Relaxed surfaces of MgGeAl2As4 (I-42m)

Miller indices refer to the conventional cell with roughly a = 5.8 Å, c = 11.3 Å. A slab's termination, or an adsorbate's site, needn't be the most stable one. Unless it was free, the lattice is the bulk crystal's, which may come from another functional.

A (110) slab (6 Al, 12 As, 3 Ge and 3 Mg atoms), relaxed in r2SCAN with the first 8 atoms held:
24
Lattice="6.9711 0 0 -2.1445 6.633 0 0 0 24.6686" pbc="T T F"
Ge 0 0 11.262
As -0.021 2.434 11.262
Mg 2.413 3.316 11.262
As 2.504 5.904 11.262
As -0.973 5.78 13.218
Al 3.486 0 13.312
Al -1.072 3.316 13.312
As 3.585 2.464 13.407
As -0.049 2.732 6.996
As 2.212 5.839 6.996
Mg 6.694 0.202 7.522
Ge 2.051 3.58 7.624
As 3.601 2.452 9.052
Al -1.04 3.309 9.172
Al 1.358 6.605 9.172
As -0.955 5.767 9.325
As 0.104 2.524 15.335
As 2.457 5.758 15.335
Ge 2.415 3.315 15.395
Mg -2.046 6.561 15.522
Al 3.111 0.134 16.964
Al 5.656 3.631 16.964
As 3.456 2.558 17.478
As -1.04 5.829 17.858

A (102) slab (12 Al, 24 As, 6 Ge and 6 Mg atoms), relaxed in r2SCAN:
48
Lattice="5.8005 0 0 0 16.1763 0 0 0 24.577" pbc="T T F"
As 1.67 7.955 6.842
As 1.2 4.046 6.937
As 1.294 15.838 7.081
As 1.412 11.856 7.183
Mg 2.549 1.908 7.528
Al 2.573 5.826 7.694
Ge 2.618 9.875 7.78
Al 2.578 13.938 7.801
Mg 0.124 7.85 9.032
Al 0.169 3.794 9.122
As 4.5 13.943 9.247
Ge 0.099 15.966 9.178
As 4.5 1.786 9.262
As 4.426 5.745 9.28
Al 0.048 11.906 9.267
As 4.394 9.929 9.363
As 1.617 3.764 11.155
As 1.575 7.765 11.242
As 1.439 15.982 11.242
Al 3.013 1.72 11.259
Ge 2.998 5.772 11.272
As 1.462 11.755 11.291
Al 2.963 9.798 11.392
Mg 2.967 13.883 11.37
Mg 0.067 3.678 13.207
Al 0.063 7.763 13.185
As 4.34 1.579 13.335
As 4.363 5.807 13.286
As 4.475 9.796 13.335
Ge 0.098 11.789 13.305
Al 0.112 15.841 13.318
As 4.517 13.798 13.422
As 1.493 7.633 15.214
As 1.6 3.618 15.33
Al 2.948 5.656 15.31
As 1.526 11.817 15.298
As 1.6 15.776 15.315
Ge 2.999 1.596 15.399
Mg 3.024 9.711 15.545
Al 3.07 13.767 15.455
Al 5.478 3.623 16.776
Ge 5.518 7.687 16.797
Al 5.473 11.736 16.883
Mg 5.449 15.654 17.049
As 4.312 5.706 17.394
As 4.194 1.724 17.496
As 4.1 13.515 17.64
As 4.571 9.606 17.735

A (103) slab (16 Al, 32 As, 8 Ge and 8 Mg atoms), relaxed in r2SCAN:
64
Lattice="5.8005 0 0 0 20.7341 0 0 0 26.9353" pbc="T T F"
As 4.27 5.016 7.389
Ge 4.993 2.775 7.927
As 2.198 14.737 8.027
As 4.037 8.941 8.12
As 1.501 19.073 8.127
Al 5.375 6.938 8.403
Al 2.795 17.06 8.592
Mg 2.926 0.477 8.706
As 1.388 2.644 8.941
Mg 5.269 11.031 8.957
As 4.06 13.417 9.176
Al 2.808 4.628 9.34
Al 0.249 14.859 9.677
As 1.481 6.649 9.844
As 4.768 16.939 9.945
Ge 2.848 8.66 10.214
Ge 0.293 18.943 10.245
As 4.575 0.09 10.682
As 1.452 10.64 10.704
Al 0.091 2.138 11.013
Al 2.938 12.606 11.223
As 4.293 4.065 11.288
As 1.455 14.449 11.755
Mg 5.731 6.158 11.876
Mg 3.113 16.462 11.953
As 4.211 8.251 12.24
As 1.578 18.539 12.291
Al 3.096 20.436 12.644
Al 0.005 10.093 12.675
As 1.636 1.716 12.88
As 4.447 12.101 13.102
Ge 2.943 3.715 13.278
Ge 0.043 14.043 13.657
As 1.547 5.657 13.833
As 4.536 16.042 14.056
Al 2.905 7.665 14.26
Al 0.196 18.057 14.291
As 4.479 19.953 14.644
As 1.311 9.507 14.696
Mg 0.213 1.296 14.983
Mg 2.83 11.599 15.06
As 4.356 3.309 15.181
As 1.392 13.692 15.648
Al 0.037 5.152 15.713
Al 2.991 15.62 15.922
As 4.352 7.118 16.232
As 1.674 17.668 16.253
Ge 5.749 9.098 16.721
Ge 3.193 19.549 16.69
As 1.868 0.819 16.99
As 4.381 11.109 17.092
Al 3.149 2.899 17.258
Al 5.708 13.13 17.595
As 1.16 4.341 17.759
Mg 2.369 6.727 17.979
As 4.289 15.114 17.994
Mg 0.026 17.281 18.23
Al 5.695 0.698 18.343
Al 2.475 10.82 18.532
As 1.136 8.817 18.816
As 4.401 19.419 18.808
As 5.098 3.021 18.908
Ge 2.093 14.983 19.008
As 1.37 12.742 19.546

A (211) slab (10 Al, 20 As, 5 Ge and 5 Mg atoms), relaxed in r2SCAN with the first 14 atoms held:
40
Lattice="6.9711 0 0 -0.2687 10.7617 0 0 0 26.5655" pbc="T T F"
As 2.124 2.318 11.288
Al 3.217 8.417 11.584
As 0.903 9.241 11.822
Ge 2.145 4.569 12.216
As 6.793 5.243 12.494
Al 1.072 0.721 12.848
As 5.73 1.474 13.261
Mg 6.702 7.635 13.48
As 4.268 8.451 13.816
Al 5.63 3.788 14.112
As 3.317 4.612 14.35
Ge 4.289 10.701 14.744
As 2.235 0.614 15.022
Al 3.217 6.854 15.376
As 2.092 3.673 7.286
Ge 3.942 2.474 7.991
As 0.684 10.735 7.974
Al 3.288 0.077 8.467
As 6.529 7.01 8.527
Mg 1.861 5.876 8.629
Al 1.009 2.235 9.007
As 5.761 3.268 9.275
Ge -0.149 9.128 9.616
As 4.479 9.843 10.054
Al 5.704 5.531 10.277
As 3.337 6.115 10.726
Mg 4.622 1.563 10.972
As 0.923 7.623 15.647
Mg 2.241 2.965 16.139
As 6.78 3.886 16.326
Al 0.846 9.804 16.755
As 5.715 0.067 16.935
Ge -0.145 6.166 17.22
Al 5.217 2.453 17.476
As 4.53 6.898 17.498
Mg 3.827 9.266 18.266
Al 3.035 5.323 18.512
As 3.203 2.931 18.624
As 1.405 9.144 19.103
As 1.071 6.651 19.299
